Relaxed crystal structures

LiTiNbO5 (Cmc21), relaxed in r2SCAN:
{"group": "Cmc2_1", "cell": {"a": 3.781, "b": 9.79, "c": 10.152}, "sites": [["Li", "4a", 0, 0.184, 0.25], ["Nb", "4a", 0, 0.132, 0.5655], ["Ti", "4a", 0, 0.1352, 0.9205], ["O", "4a", 0, 0.7916, 0.241], ["O", "4a", 0, 0.0512, 0.1055], ["O", "4a", 0, 0.0407, 0.3796], ["O", "4a", 0, 0.3213, 0.0438], ["O", "4a", 0, 0.3126, 0.4375]]}

LiTiNbO5 (I4/m), relaxed in r2SCAN:
{"group": "I4/m", "cell": {"a": 20.276, "c": 3.823}, "sites": [["Li", "8h", 0.5823, 0.8574, 0], ["Li", "8h", 0.7182, 0.7214, 0], ["Nb", "8h", 0.0074, 0.1317, 0], ["Nb", "8h", 0.2701, 0.1287, 0], ["Ti", "8h", 0.1313, 0.2683, 0], ["Ti", "8h", -0.0018, 0.4056, 0], ["O", "8h", 0.5028, 0.644, 0], ["O", "8h", 0.6472, 0.7879, 0], ["O", "8h", 0.7845, 0.6496, 0], ["O", "8h", 0.5074, 0.9308, 0], ["O", "8h", 0.073, 0.0681, 0], ["O", "8h", 0.0721, 0.2095, 0], ["O", "8h", 0.2111, 0.066, 0], ["O", "8h", 0.2104, 0.2095, 0], ["O", "8h", 0.0659, 0.3484, 0], ["O", "8h", 0.3526, 0.0719, 0]]}

Li2AlNb2VO10 (I4/m), relaxed in r2SCAN:
{"group": "I4/m", "cell": {"a": 19.891, "c": 3.792}, "sites": [["Li", "8h", 0.5728, 0.8578, 0], ["Li", "8h", 0.7162, 0.7198, 0], ["Nb", "8h", -0.0012, 0.1341, 0], ["Nb", "8h", 0.285, 0.119, 0], ["V", "8h", 0.1296, 0.2738, 0], ["Al", "8h", 0.0067, 0.4199, 0], ["O", "8h", 0.5079, 0.6474, 0], ["O", "8h", 0.6461, 0.7929, 0], ["O", "8h", 0.7831, 0.6469, 0], ["O", "8h", 0.5069, 0.9355, 0], ["O", "8h", 0.0728, 0.0706, 0], ["O", "8h", 0.0717, 0.2171, 0], ["O", "8h", 0.2128, 0.0652, 0], ["O", "8h", 0.2021, 0.2197, 0], ["O", "8h", 0.0722, 0.3516, 0], ["O", "8h", 0.3565, 0.0628, 0]]}

LiTiNbO5 (I4/m), no spin, relaxed in r2SCAN:
{"group": "I4/m", "cell": {"a": 20.199, "c": 3.828}, "sites": [["Li", "8h", -0.0058, 0.2774, 0], ["Li", "8h", 0.1371, 0.1427, 0], ["Nb", "8h", 0.0004, 0.1361, 0], ["Nb", "8h", 0.2713, 0.1485, 0], ["Ti", "8h", 0.1258, 0.2834, 0], ["Ti", "8h", -0.0086, 0.4095, 0], ["O", "8h", 0.4921, 0.6425, 0], ["O", "8h", 0.6468, 0.789, 0], ["O", "8h", 0.7941, 0.6537, 0], ["O", "8h", 0.5032, 0.9331, 0], ["O", "8h", 0.0715, 0.075, 0], ["O", "8h", 0.0661, 0.2108, 0], ["O", "8h", 0.2118, 0.0746, 0], ["O", "8h", 0.2027, 0.2066, 0], ["O", "8h", 0.0614, 0.3451, 0], ["O", "8h", 0.3479, 0.0684, 0]]}

Li5Ti4Nb5SiO25 (P1), relaxed in r2SCAN:
{"group": "P1", "cell": {"a": 11.22, "b": 11.185, "c": 3.876, "alpha": 80.18, "beta": 79.99, "gamma": 88}, "sites": [["Nb", "1a", 0, 0, 0], ["Nb", "1a", 0.4544, 0.2273, 0.6204], ["Nb", "1a", 0.7873, 0.4544, 0.8248], ["Nb", "1a", 0.5654, 0.7922, 0.2804], ["Nb", "1a", 0.2196, 0.5453, 0.0629], ["Ti", "1a", 0.3208, 0.8909, 0.8444], ["Ti", "1a", 0.1235, 0.3144, 0.7337], ["Ti", "1a", 0.688, 0.13, 0.0433], ["Ti", "1a", 0.8869, 0.6836, 0.169], ["Si", "1a", 0.5049, 0.5079, 0.1965], ["Li", "1a", 0.4282, 0.0308, 0.2207], ["Li", "1a", 0.9789, 0.425, 0.2528], ["Li", "1a", 0.5778, 0.9816, 0.6693], ["Li", "1a", 0.0297, 0.5756, 0.6526], ["Li", "1a", 0.3192, 0.6995, 0.4395], ["O", "1a", 0.0021, 0.0029, 0.4608], ["O", "1a", 0.1731, 0.9424, 0.8972], ["O", "1a", 0.0651, 0.1709, 0.8366], ["O", "1a", 0.8318, 0.0642, 0.0086], ["O", "1a", 0.9455, 0.8305, 0.0679], ["O", "1a", 0.3624, 0.8651, 0.3361], ["O", "1a", 0.1427, 0.3657, 0.1992], ["O", "1a", 0.6412, 0.1415, 0.5582], ["O", "1a", 0.871, 0.6402, 0.7012], ["O", "1a", 0.4866, 0.1984, 0.1079], ["O", "1a", 0.8129, 0.4866, 0.3069], ["O", "1a", 0.526, 0.8115, 0.7778], ["O", "1a", 0.2032, 0.53, 0.5873], ["O", "1a", 0.4067, 0.0401, 0.7253], ["O", "1a", 0.9706, 0.4064, 0.7679], ["O", "1a", 0.599, 0.9676, 0.1626], ["O", "1a", 0.0426, 0.596, 0.1385], ["O", "1a", 0.2733, 0.7067, -0.0409], ["O", "1a", 0.2973, 0.2723, 0.6708], ["O", "1a", 0.7386, 0.2977, 0.9305], ["O", "1a", 0.7162, 0.7343, 0.2324], ["O", "1a", 0.3826, 0.4842, 0.0446], ["O", "1a", 0.5236, 0.3852, 0.4769], ["O", "1a", 0.6284, 0.5256, 0.9046], ["O", "1a", 0.4799, 0.6323, 0.3651]]}

Li5Ti4TaNb4SiO25 (P1), no spin, relaxed in r2SCAN:
{"group": "P1", "cell": {"a": 11.23, "b": 11.195, "c": 3.864, "alpha": 80.21, "beta": 80.03, "gamma": 88.01}, "sites": [["Ta", "1a", 0.0003, 0.0003, -0.03], ["Nb", "1a", 0.4541, 0.2275, 0.6197], ["Nb", "1a", 0.7871, 0.454, 0.826], ["Nb", "1a", 0.5659, 0.7921, 0.2792], ["Nb", "1a", 0.2196, 0.5456, 0.0635], ["Ti", "1a", 0.3207, 0.8912, 0.8441], ["Ti", "1a", 0.1233, 0.3144, 0.7342], ["Ti", "1a", 0.6884, 0.1298, 0.0427], ["Ti", "1a", 0.8871, 0.684, 0.1693], ["Si", "1a", 0.5049, 0.508, 0.1965], ["Li", "1a", 0.4286, 0.0307, 0.2203], ["Li", "1a", 0.9789, 0.4251, 0.2531], ["Li", "1a", 0.5776, 0.9817, 0.6691], ["Li", "1a", 0.0295, 0.5752, 0.6534], ["Li", "1a", 0.3201, 0.6998, 0.4393], ["O", "1a", 0.002, 0.0027, 0.4549], ["O", "1a", 0.173, 0.9424, 0.8951], ["O", "1a", 0.0651, 0.1708, 0.8356], ["O", "1a", 0.832, 0.0643, 0.0061], ["O", "1a", 0.9455, 0.8306, 0.0661], ["O", "1a", 0.3624, 0.8652, 0.3359], ["O", "1a", 0.1427, 0.3657, 0.1995], ["O", "1a", 0.6411, 0.1414, 0.5582], ["O", "1a", 0.8712, 0.64, 0.7012], ["O", "1a", 0.4867, 0.1981, 0.108], ["O", "1a", 0.8131, 0.4866, 0.3069], ["O", "1a", 0.5259, 0.8116, 0.7778], ["O", "1a", 0.2029, 0.5291, 0.5882], ["O", "1a", 0.4065, 0.04, 0.7254], ["O", "1a", 0.9705, 0.406, 0.7684], ["O", "1a", 0.5993, 0.9675, 0.1626], ["O", "1a", 0.0428, 0.596, 0.1386], ["O", "1a", 0.2732, 0.7067, -0.0408], ["O", "1a", 0.2972, 0.2721, 0.6709], ["O", "1a", 0.7386, 0.2975, 0.9308], ["O", "1a", 0.7165, 0.7343, 0.232], ["O", "1a", 0.3825, 0.4846, 0.0443], ["O", "1a", 0.5233, 0.3851, 0.4773], ["O", "1a", 0.6284, 0.5254, 0.9045], ["O", "1a", 0.4803, 0.6324, 0.3653]]}

Li4Al3Ti3Nb5O25 (Cm), relaxed in r2SCAN:
{"group": "Cm", "cell": {"a": 22.134, "b": 3.813, "c": 15.618, "beta": 135.17}, "sites": [["Nb", "2a", 0, 0, 0], ["Nb", "2a", 0.085, 0, 0.8572], ["Nb", "2a", 0.9164, 0, 0.1451], ["Nb", "2a", 0.225, 0, 0.3224], ["Nb", "2a", 0.7754, 0, 0.6766], ["Al", "2a", 0.8764, 0, 0.5503], ["Al", "2a", 0.1281, 0, 0.4507], ["Al", "2a", 0.4235, 0, 0.4749], ["Ti", "2a", 0.331, 0, 0.2109], ["Ti", "2a", 0.6695, 0, 0.7902], ["Ti", "2a", 0.5668, 0, 0.5203], ["Li", "2a", 0.73, 0, 0.032], ["Li", "2a", 0.2718, 0, 0.9696], ["Li", "2a", 0.6972, 0, 0.4259], ["Li", "2a", 0.3079, 0, 0.5778], ["O", "2a", 0.4993, 0, 0.0005], ["O", "2a", 0.054, 0, 0.9409], ["O", "2a", 0.9462, 0, 0.0606], ["O", "2a", 0.1196, 0, 0.1691], ["O", "2a", 0.8806, 0, 0.8306], ["O", "2a", 0.6138, 0, 0.8661], ["O", "2a", 0.3878, 0, 0.1377], ["O", "2a", 0.7496, 0, 0.3674], ["O", "2a", 0.2497, 0, 0.6309], ["O", "2a", 0.3612, 0, 0.5204], ["O", "2a", 0.6425, 0, 0.4812], ["O", "2a", 0.8455, 0, 0.1959], ["O", "2a", 0.1557, 0, 0.8064], ["O", "2a", 0.2256, 0, 0.0506], ["O", "2a", 0.7753, 0, 0.9526], ["O", "2a", 0.1877, 0, 0.4067], ["O", "2a", 0.8155, 0, 0.5959], ["O", "2a", 0.3, 0, 0.2962], ["O", "2a", 0.703, 0, 0.7089], ["O", "2a", 0.9793, 0, 0.7085], ["O", "2a", 0.0228, 0, 0.2945], ["O", "2a", 0.9166, 0, 0.4835], ["O", "2a", 0.0844, 0, 0.515], ["O", "2a", 0.4511, 0, 0.3856], ["O", "2a", 0.548, 0, 0.6172]]}

Li8Al6Ti6TaNb9O50 (P1), relaxed in r2SCAN:
{"group": "P1", "cell": {"a": 11.224, "b": 11.17, "c": 7.632, "alpha": 80.16, "beta": 80.21, "gamma": 88.4}, "sites": [["Nb", "1a", 0, 0, 0.009], ["Ta", "1a", -0.0007, 0.0006, 0.509], ["Nb", "1a", 0.3125, 0.857, 0.9541], ["Nb", "1a", 0.3124, 0.8582, 0.4542], ["Nb", "1a", 0.6872, 0.1453, 0.5384], ["Nb", "1a", 0.6876, 0.1455, 0.0386], ["Nb", "1a", 0.1272, 0.3226, 0.8849], ["Nb", "1a", 0.127, 0.3224, 0.384], ["Nb", "1a", 0.8741, 0.6771, 0.6094], ["Nb", "1a", 0.8739, 0.6769, 0.1087], ["Al", "1a", 0.2025, 0.5513, 0.5584], ["Al", "1a", 0.2019, 0.5498, 0.0589], ["Al", "1a", 0.8053, 0.4514, 0.9326], ["Al", "1a", 0.805, 0.451, 0.4329], ["Al", "1a", 0.3719, 0.4749, 0.7852], ["Al", "1a", 0.3718, 0.475, 0.2852], ["Ti", "1a", 0.4508, 0.2111, 0.8314], ["Ti", "1a", 0.451, 0.2112, 0.3312], ["Ti", "1a", 0.5482, 0.7907, 0.6619], ["Ti", "1a", 0.5483, 0.7906, 0.1622], ["Ti", "1a", 0.6131, 0.5207, 0.7134], ["Ti", "1a", 0.613, 0.5208, 0.2134], ["Li", "1a", 0.4275, 0.0323, 0.632], ["Li", "1a", 0.4275, 0.0323, 0.1316], ["Li", "1a", 0.5739, 0.9698, 0.861], ["Li", "1a", 0.5739, 0.97, 0.3607], ["Li", "1a", 0.9683, 0.426, 0.6482], ["Li", "1a", 0.9681, 0.4263, 0.1483], ["Li", "1a", 0.0378, 0.578, 0.8428], ["Li", "1a", 0.0377, 0.5782, 0.3429], ["O", "1a", 0.9967, 0.0053, 0.7515], ["O", "1a", 0.999, -0.0051, 0.2519], ["O", "1a", 0.1671, 0.9409, 0.9675], ["O", "1a", 0.1667, 0.9416, 0.4741], ["O", "1a", 0.8317, 0.0608, 0.5207], ["O", "1a", 0.8316, 0.0611, 0.0287], ["O", "1a", 0.0701, 0.1693, 0.9449], ["O", "1a", 0.0685, 0.1688, 0.4328], ["O", "1a", 0.9311, 0.8313, 0.5628], ["O", "1a", 0.9298, 0.8308, 0.0532], ["O", "1a", 0.3618, 0.8659, 0.6898], ["O", "1a", 0.3605, 0.8667, 0.19], ["O", "1a", 0.6386, 0.1374, 0.8027], ["O", "1a", 0.6372, 0.1384, 0.3029], ["O", "1a", 0.1307, 0.3648, 0.6228], ["O", "1a", 0.1319, 0.3692, 0.1219], ["O", "1a", 0.8681, 0.6302, 0.8721], ["O", "1a", 0.8687, 0.6328, 0.3717], ["O", "1a", 0.2017, 0.5205, 0.8158], ["O", "1a", 0.2015, 0.5201, 0.317], ["O", "1a", 0.8037, 0.4819, 0.6751], ["O", "1a", 0.8034, 0.4815, 0.176], ["O", "1a", 0.4949, 0.1961, 0.5742], ["O", "1a", 0.4948, 0.1962, 0.0739], ["O", "1a", 0.5048, 0.8066, 0.9191], ["O", "1a", 0.5049, 0.8068, 0.4188], ["O", "1a", 0.4006, 0.0509, 0.8838], ["O", "1a", 0.4005, 0.0507, 0.384], ["O", "1a", 0.5978, 0.953, 0.609], ["O", "1a", 0.5977, 0.9529, 0.1092], ["O", "1a", 0.9685, 0.4069, 0.903], ["O", "1a", 0.9683, 0.4072, 0.4029], ["O", "1a", 0.035, 0.5959, 0.5891], ["O", "1a", 0.0347, 0.5962, 0.0891], ["O", "1a", 0.3036, 0.2966, 0.8471], ["O", "1a", 0.303, 0.2959, 0.3468], ["O", "1a", 0.6971, 0.7096, 0.6452], ["O", "1a", 0.6965, 0.709, 0.1453], ["O", "1a", 0.25, 0.7091, 0.5065], ["O", "1a", 0.2497, 0.7082, 0.0076], ["O", "1a", 0.751, 0.2951, 0.9847], ["O", "1a", 0.7508, 0.2948, 0.4858], ["O", "1a", 0.3491, 0.4834, 0.5387], ["O", "1a", 0.3494, 0.4836, 0.0386], ["O", "1a", 0.6534, 0.5153, 0.9547], ["O", "1a", 0.6536, 0.5156, 0.4545], ["O", "1a", 0.5167, 0.3858, 0.771], ["O", "1a", 0.5163, 0.3858, 0.2715], ["O", "1a", 0.4786, 0.6174, 0.7227], ["O", "1a", 0.4784, 0.6173, 0.2231]]}

Li4Al3Ti3Nb5O25 (Cm), no spin, relaxed in r2SCAN:
{"group": "Cm", "cell": {"a": 22.077, "b": 3.823, "c": 15.488, "beta": 134.63}, "sites": [["Nb", "2a", 0, 0, 0], ["Nb", "2a", 0.1076, 0, 0.8854], ["Nb", "2a", 0.8968, 0, 0.1209], ["Nb", "2a", 0.2274, 0, 0.3147], ["Nb", "2a", 0.7727, 0, 0.6856], ["Ti", "2a", 0.8912, 0, 0.5737], ["Ti", "2a", 0.1168, 0, 0.4314], ["Al", "2a", 0.4208, 0, 0.4668], ["Al", "2a", 0.3434, 0, 0.2204], ["Al", "2a", 0.6567, 0, 0.7805], ["Ti", "2a", 0.5671, 0, 0.5244], ["Li", "2a", 0.7357, 0, 0.0453], ["Li", "2a", 0.2694, 0, 0.9566], ["Li", "2a", 0.7059, 0, 0.4325], ["Li", "2a", 0.3037, 0, 0.5777], ["O", "2a", 0.4981, 0, -0.0046], ["O", "2a", 0.0541, 0, 0.9391], ["O", "2a", 0.9515, 0, 0.0679], ["O", "2a", 0.1221, 0, 0.1648], ["O", "2a", 0.8781, 0, 0.8361], ["O", "2a", 0.6215, 0, 0.8683], ["O", "2a", 0.3845, 0, 0.1388], ["O", "2a", 0.7455, 0, 0.3572], ["O", "2a", 0.2541, 0, 0.6409], ["O", "2a", 0.3653, 0, 0.5238], ["O", "2a", 0.641, 0, 0.4795], ["O", "2a", 0.8467, 0, 0.1992], ["O", "2a", 0.1573, 0, 0.8051], ["O", "2a", 0.2239, 0, 0.0485], ["O", "2a", 0.7825, 0, 0.9595], ["O", "2a", 0.1912, 0, 0.407], ["O", "2a", 0.8158, 0, 0.5995], ["O", "2a", 0.3068, 0, 0.3004], ["O", "2a", 0.6976, 0, 0.7071], ["O", "2a", 0.9917, 0, 0.7211], ["O", "2a", 0.0161, 0, 0.2864], ["O", "2a", 0.9177, 0, 0.4828], ["O", "2a", 0.0836, 0, 0.5173], ["O", "2a", 0.4534, 0, 0.3846], ["O", "2a", 0.545, 0, 0.6164]]}

Li8Al6Ti7Nb8WO50 (P1), no spin, relaxed in r2SCAN:
{"group": "P1", "cell": {"a": 11.206, "b": 11.177, "c": 7.604, "alpha": 80.21, "beta": 80.23, "gamma": 88.26}, "sites": [["Nb", "1a", 0, 0, 0.009], ["Ti", "1a", -0.0018, -0.0025, 0.5135], ["Nb", "1a", 0.3134, 0.8606, 0.9428], ["Nb", "1a", 0.3085, 0.8666, 0.4429], ["Nb", "1a", 0.6938, 0.1452, 0.5266], ["Nb", "1a", 0.6892, 0.1481, 0.0268], ["Nb", "1a", 0.1284, 0.3221, 0.8748], ["W", "1a", 0.1282, 0.3217, 0.3742], ["Nb", "1a", 0.8746, 0.6813, 0.5989], ["Nb", "1a", 0.8733, 0.6784, 0.099], ["Al", "1a", 0.2033, 0.5602, 0.5471], ["Al", "1a", 0.2019, 0.5556, 0.0471], ["Al", "1a", 0.8063, 0.4532, 0.9215], ["Al", "1a", 0.8054, 0.4526, 0.4233], ["Al", "1a", 0.3717, 0.4762, 0.7751], ["Al", "1a", 0.3713, 0.4803, 0.2743], ["Ti", "1a", 0.4532, 0.2134, 0.8189], ["Ti", "1a", 0.4553, 0.2129, 0.3213], ["Ti", "1a", 0.5482, 0.7937, 0.6496], ["Ti", "1a", 0.548, 0.7944, 0.1526], ["Ti", "1a", 0.6132, 0.5233, 0.703], ["Ti", "1a", 0.6126, 0.5229, 0.2032], ["Li", "1a", 0.4292, 0.0352, 0.6211], ["Li", "1a", 0.4285, 0.0357, 0.1199], ["Li", "1a", 0.5759, 0.9719, 0.8494], ["Li", "1a", 0.5758, 0.9721, 0.3497], ["Li", "1a", 0.9695, 0.4278, 0.6379], ["Li", "1a", 0.969, 0.4275, 0.1378], ["Li", "1a", 0.0372, 0.5778, 0.8331], ["Li", "1a", 0.0378, 0.5794, 0.3332], ["O", "1a", 0.999, 0.0116, 0.737], ["O", "1a", 1.001, 0.0019, 0.2432], ["O", "1a", 0.1685, 0.9439, 0.9567], ["O", "1a", 0.1664, 0.9488, 0.4624], ["O", "1a", 0.8349, 0.0625, 0.51], ["O", "1a", 0.8314, 0.0619, 0.0186], ["O", "1a", 0.072, 0.1711, 0.936], ["O", "1a", 0.0733, 0.175, 0.4211], ["O", "1a", 0.9321, 0.8329, 0.5552], ["O", "1a", 0.931, 0.8314, 0.0454], ["O", "1a", 0.3629, 0.87, 0.6781], ["O", "1a", 0.3621, 0.8711, 0.1786], ["O", "1a", 0.6394, 0.1401, 0.7911], ["O", "1a", 0.6366, 0.1416, 0.2925], ["O", "1a", 0.1291, 0.3568, 0.6098], ["O", "1a", 0.1313, 0.3642, 0.1191], ["O", "1a", 0.8685, 0.6308, 0.8623], ["O", "1a", 0.8696, 0.6324, 0.3621], ["O", "1a", 0.2013, 0.5218, 0.8058], ["O", "1a", 0.2003, 0.5205, 0.3079], ["O", "1a", 0.8045, 0.4822, 0.6647], ["O", "1a", 0.8047, 0.4826, 0.1661], ["O", "1a", 0.494, 0.1997, 0.5627], ["O", "1a", 0.4959, 0.1992, 0.0632], ["O", "1a", 0.5057, 0.8093, 0.908], ["O", "1a", 0.5074, 0.8093, 0.4074], ["O", "1a", 0.4018, 0.0542, 0.8726], ["O", "1a", 0.4012, 0.0544, 0.3727], ["O", "1a", 0.5993, 0.9555, 0.5977], ["O", "1a", 0.5989, 0.9554, 0.0981], ["O", "1a", 0.9708, 0.4083, 0.8923], ["O", "1a", 0.9728, 0.407, 0.3921], ["O", "1a", 0.0362, 0.596, 0.5791], ["O", "1a", 0.0356, 0.5962, 0.0792], ["O", "1a", 0.3044, 0.2999, 0.8361], ["O", "1a", 0.2965, 0.296, 0.3385], ["O", "1a", 0.6974, 0.7106, 0.6348], ["O", "1a", 0.6968, 0.71, 0.1354], ["O", "1a", 0.2493, 0.7153, 0.4943], ["O", "1a", 0.2506, 0.7116, -0.0023], ["O", "1a", 0.7531, 0.2971, 0.9745], ["O", "1a", 0.7541, 0.2966, 0.4735], ["O", "1a", 0.3471, 0.4859, 0.5282], ["O", "1a", 0.3477, 0.4853, 0.0297], ["O", "1a", 0.6537, 0.5167, 0.9453], ["O", "1a", 0.6534, 0.5171, 0.4437], ["O", "1a", 0.517, 0.3883, 0.7605], ["O", "1a", 0.5129, 0.3882, 0.2618], ["O", "1a", 0.4781, 0.6192, 0.7127], ["O", "1a", 0.478, 0.6195, 0.2126]]}

Li4Al3Ge3Nb5O25 (P1), relaxed in r2SCAN:
{"group": "P1", "cell": {"a": 11.187, "b": 11.007, "c": 3.792, "alpha": 80.08, "beta": 80.24, "gamma": 88.49}, "sites": [["Nb", "1a", 0, 0, 0.028], ["Nb", "1a", 0.3151, 0.8609, 0.8994], ["Nb", "1a", 0.6823, 0.1346, 0.0791], ["Nb", "1a", 0.1309, 0.3222, 0.7614], ["Nb", "1a", 0.8692, 0.6751, 0.2162], ["Al", "1a", 0.1986, 0.5521, 0.1125], ["Al", "1a", 0.7996, 0.443, 0.8665], ["Al", "1a", 0.3712, 0.4768, 0.5638], ["Ge", "1a", 0.4546, 0.2162, 0.6522], ["Ge", "1a", 0.543, 0.7814, 0.3254], ["Ge", "1a", 0.6161, 0.5194, 0.4199], ["Li", "1a", 0.4267, 0.0332, 0.2574], ["Li", "1a", 0.5695, 0.9645, 0.7204], ["Li", "1a", 0.9639, 0.417, 0.2974], ["Li", "1a", 0.0313, 0.5729, 0.6857], ["O", "1a", 0.9988, -0.0133, 0.5123], ["O", "1a", 0.1687, 0.9438, 0.938], ["O", "1a", 0.8321, 0.0574, 0.0496], ["O", "1a", 0.0684, 0.168, 0.8765], ["O", "1a", 0.9241, 0.8289, 0.1182], ["O", "1a", 0.3705, 0.8576, 0.3734], ["O", "1a", 0.6281, 0.1382, 0.6045], ["O", "1a", 0.1298, 0.3674, 0.2396], ["O", "1a", 0.8633, 0.6248, 0.744], ["O", "1a", 0.1982, 0.5209, 0.6284], ["O", "1a", 0.7886, 0.4718, 0.3576], ["O", "1a", 0.491, 0.1974, 0.1435], ["O", "1a", 0.5068, 0.7998, 0.8343], ["O", "1a", 0.4019, 0.0512, 0.7608], ["O", "1a", 0.5983, 0.9452, 0.2156], ["O", "1a", 0.9637, 0.4016, 0.805], ["O", "1a", 0.0291, 0.5926, 0.1769], ["O", "1a", 0.3046, 0.2931, 0.6888], ["O", "1a", 0.6903, 0.6982, 0.2933], ["O", "1a", 0.2459, 0.7119, 0.0077], ["O", "1a", 0.7464, 0.286, 0.9708], ["O", "1a", 0.3464, 0.4854, 0.072], ["O", "1a", 0.6481, 0.5114, 0.908], ["O", "1a", 0.513, 0.383, 0.5397], ["O", "1a", 0.4813, 0.6165, 0.4388]]}

Li2GaNb3O10 (I-4m2), relaxed in PBEsol:
{"group": "I-4m2", "cell": {"a": 3.914, "c": 25.628}, "sites": [["Nb", "2a", 0, 0, 0], ["Nb", "4e", 0, 0, 0.1507], ["Ga", "2c", 0, 0.5, 0.25], ["Li", "4e", 0, 0, 0.3148], ["O", "4f", 0, 0.5, 0.0048], ["O", "4e", 0, 0, 0.0807], ["O", "4f", 0, 0.5, 0.1693], ["O", "4f", 0, 0.5, 0.8424], ["O", "4e", 0, 0, 0.2372]]}

Li4Al2Ti5Nb4O25 (P1), relaxed in r2SCAN:
{"group": "P1", "cell": {"a": 11.197, "b": 11.265, "c": 3.785, "alpha": 80.34, "beta": 80.27, "gamma": 88.45}, "sites": [["Nb", "1a", 0, 0, 0.03], ["Nb", "1a", 0.3272, 0.8887, 0.8994], ["Nb", "1a", 0.6882, 0.1477, 0.0893], ["Nb", "1a", 0.1276, 0.33, 0.7803], ["Ti", "1a", 0.8832, 0.6881, 0.2243], ["Al", "1a", 0.2026, 0.5703, 0.122], ["Al", "1a", 0.8083, 0.4708, 0.8689], ["Ti", "1a", 0.3886, 0.4699, 0.579], ["Ti", "1a", 0.6231, 0.5673, 0.4133], ["Ti", "1a", 0.4511, 0.2018, 0.6813], ["Ti", "1a", 0.5646, 0.8337, 0.3087], ["Li", "1a", 0.3153, 0.7027, 0.4989], ["Li", "1a", 0.6958, 0.3341, 0.4929], ["Li", "1a", 0.9736, 0.444, 0.2997], ["Li", "1a", 0.0357, 0.5925, 0.6946], ["O", "1a", 0.0067, 0.0185, 0.5019], ["O", "1a", 0.1696, 0.9458, 0.95], ["O", "1a", 0.8429, 0.0856, 0.0433], ["O", "1a", 0.0796, 0.1791, 0.8826], ["O", "1a", 0.93, 0.8418, 0.1284], ["O", "1a", 0.3723, 0.8687, 0.3872], ["O", "1a", 0.6411, 0.1666, 0.6037], ["O", "1a", 0.1375, 0.3823, 0.2488], ["O", "1a", 0.871, 0.6414, 0.7526], ["O", "1a", 0.208, 0.5463, 0.6312], ["O", "1a", 0.8017, 0.488, 0.3637], ["O", "1a", 0.496, 0.205, 0.1572], ["O", "1a", 0.5163, 0.8299, 0.8347], ["O", "1a", 0.3858, 0.058, 0.7859], ["O", "1a", 0.6273, 0.9778, 0.2053], ["O", "1a", 0.9715, 0.4167, 0.8144], ["O", "1a", 0.0389, 0.6114, 0.1835], ["O", "1a", 0.3113, 0.3065, 0.6992], ["O", "1a", 0.6974, 0.7245, 0.2973], ["O", "1a", 0.2684, 0.7238, 0.0119], ["O", "1a", 0.7447, 0.3119, 0.9797], ["O", "1a", 0.3513, 0.4914, 0.087], ["O", "1a", 0.6548, 0.5401, 0.911], ["O", "1a", 0.5355, 0.4025, 0.5392], ["O", "1a", 0.4719, 0.6285, 0.458]]}

Li4Al2Ti5Nb4O25 (P1), no spin, relaxed in r2SCAN:
{"group": "P1", "cell": {"a": 11.274, "b": 11.188, "c": 3.793, "alpha": 80.24, "beta": 80.32, "gamma": 89.39}, "sites": [["Nb", "1a", 0, 0, 0.03], ["Nb", "1a", 0.3127, 0.8653, 0.9139], ["Nb", "1a", 0.6836, 0.1324, 0.0949], ["Ti", "1a", 0.1026, 0.3255, 0.7895], ["Ti", "1a", 0.8759, 0.6821, 0.2247], ["Al", "1a", 0.1825, 0.5419, 0.1409], ["Al", "1a", 0.795, 0.4621, 0.8746], ["Ti", "1a", 0.3725, 0.4606, 0.5866], ["Ti", "1a", 0.612, 0.5563, 0.4189], ["Nb", "1a", 0.4348, 0.1957, 0.6877], ["Ti", "1a", 0.5487, 0.8189, 0.3193], ["Li", "1a", 0.2963, 0.6836, 0.513], ["Li", "1a", 0.6828, 0.3228, 0.5002], ["Li", "1a", 0.9576, 0.4267, 0.3111], ["Li", "1a", 0.0206, 0.5802, 0.7028], ["O", "1a", -0.0097, 0.0036, 0.5149], ["O", "1a", 0.1612, 0.9339, 0.9597], ["O", "1a", 0.8319, 0.0725, 0.0537], ["O", "1a", 0.064, 0.1716, 0.8883], ["O", "1a", 0.9229, 0.834, 0.1277], ["O", "1a", 0.3562, 0.8522, 0.3989], ["O", "1a", 0.6307, 0.1526, 0.6113], ["O", "1a", 0.1213, 0.3739, 0.2556], ["O", "1a", 0.8578, 0.6323, 0.7582], ["O", "1a", 0.1948, 0.5306, 0.6404], ["O", "1a", 0.7837, 0.4763, 0.3731], ["O", "1a", 0.4832, 0.1956, 0.1635], ["O", "1a", 0.499, 0.816, 0.8457], ["O", "1a", 0.3742, 0.0434, 0.7937], ["O", "1a", 0.6087, 0.9662, 0.2154], ["O", "1a", 0.9541, 0.4057, 0.8233], ["O", "1a", 0.0248, 0.5999, 0.1908], ["O", "1a", 0.297, 0.2924, 0.7084], ["O", "1a", 0.6816, 0.7148, 0.305], ["O", "1a", 0.2517, 0.7048, 0.0246], ["O", "1a", 0.7302, 0.3003, 0.9876], ["O", "1a", 0.3382, 0.4779, 0.0951], ["O", "1a", 0.6401, 0.528, 0.919], ["O", "1a", 0.5175, 0.3857, 0.5514], ["O", "1a", 0.4591, 0.6161, 0.4655]]}
